Relaxed surfaces of In2Te3 (Cc)

Miller indices refer to the conventional cell with roughly a = 7.6 Å, b = 13.2 Å, c = 7.6 Å, beta = 109.5°. A slab's termination, or an adsorbate's site, needn't be the most stable one. Unless it was free, the lattice is the bulk crystal's, which may come from another functional.

A (010) slab (8 In and 12 Te atoms), relaxed in r2SCAN+rVV10:
20
Lattice="7.5911 0 0 2.4975 7.1849 0 0 0 25.52" pbc="T T F"
Te 3.912 2.459 6.993
Te 8.551 6.268 7.249
In 1.651 3.698 7.797
Te 5.114 6.259 9.142
In 4.939 3.404 9.396
In 10.012 7.012 9.48
Te 7.636 2.63 9.838
In 3.704 0.086 11.567
Te 3.595 2.809 11.726
Te 8.72 5.954 11.775
Te 4.925 5.954 13.745
Te 7.391 2.809 13.794
In 7.5 0.086 13.953
Te 3.84 2.63 15.682
In 6.217 7.012 16.04
In 8.734 3.404 16.124
Te 8.909 6.259 16.378
In 5.447 3.698 17.723
Te 4.756 6.268 18.271
Te 7.708 2.459 18.527

A (110) slab (8 In and 12 Te atoms), relaxed in r2SCAN+rVV10 with the first 7 atoms held:
20
Lattice="7.5911 0 0 1.2487 7.5045 0 0 0 26.8322" pbc="T T F"
In 5.044 0.745 11.162
In 1.248 2.752 12.257
Te 7.566 0.216 12.368
Te 3.77 2.025 13.354
In 5.006 4.578 13.478
Te 7.719 4.422 14.273
Te 3.6 6.239 15.152
Te 2.692 7.455 7.638
In 7.428 1.9 8.564
Te 4.79 2.144 8.758
Te 1.56 3.839 9.733
In 2.615 6.491 10.227
Te 5.241 5.637 10.788
Te 6.005 0.598 16.033
In 7.743 2.669 16.645
Te 2.756 2.133 17.204
In 3.743 4.703 17.474
In 8.062 6.437 17.994
Te 6.367 4.281 18.558
Te 2.681 6.307 19.503

A (021) slab (12 In and 18 Te atoms), relaxed in r2SCAN+rVV10 with the first 12 atoms held:
30
Lattice="7.6066 0 0 1.3109 9.7377 0 0 0 28.3202" pbc="T T F"
Te 5.404 0.113 11.447
Te 3.785 4.499 12.022
Te 2.553 8.254 12.735
In 6.504 4.851 12.775
In 5.058 8.95 13.57
Te 7.602 2.508 13.69
In 2.501 3.398 14.312
Te 6.342 6.76 14.86
In 1.454 7.54 15.146
Te 4.158 1.359 15.39
Te 2.912 5.393 16.299
Te 7.589 0.041 16.873
Te 7.68 8.703 7.023
Te 5.004 3.044 7.875
In 2.401 9.018 8.347
Te 3.994 6.865 8.487
In 7.307 3.56 9.168
In 6.376 7.945 9.346
Te 1.262 1.442 10.132
In 3.979 2.275 10.341
Te 8.018 5.855 10.516
Te 6.4 4.012 17.505
In 2.673 0.296 17.657
Te 5.248 7.735 18.401
In 1.295 4.579 18.557
In 7.749 8.564 19.288
In 5.382 2.547 19.513
Te 2.587 2.28 19.691
Te 1.631 6.541 20.415
Te 6.631 0.865 21.19

A (001) slab (8 In and 12 Te atoms), relaxed in r2SCAN+rVV10 with the first 8 atoms held:
20
Lattice="7.6066 0 0 -3.8033 6.5887 0 0 0 28.6512" pbc="T T F"
Te -0.004 0.999 13.234
Te 0.354 5.559 13.539
Te 3.785 3.575 13.571
In 2.501 1.143 14.311
In -1.103 3.257 14.34
Te 2.553 5.59 16.819
Te 2.912 1.03 17.124
Te -1.264 3.014 17.157
In 2.689 5.615 7.709
Te 1.359 3.301 9.536
Te 5.431 1.116 9.974
Te -2.59 5.745 9.965
In 3.902 3.312 10.697
In 0.077 5.511 10.658
In 1.454 3.316 17.989
In -2.509 5.444 17.955
In 5.783 0.662 19.48
Te 1.067 3.276 20.762
Te -2.76 5.514 20.752
Te 2.659 1.092 21.231
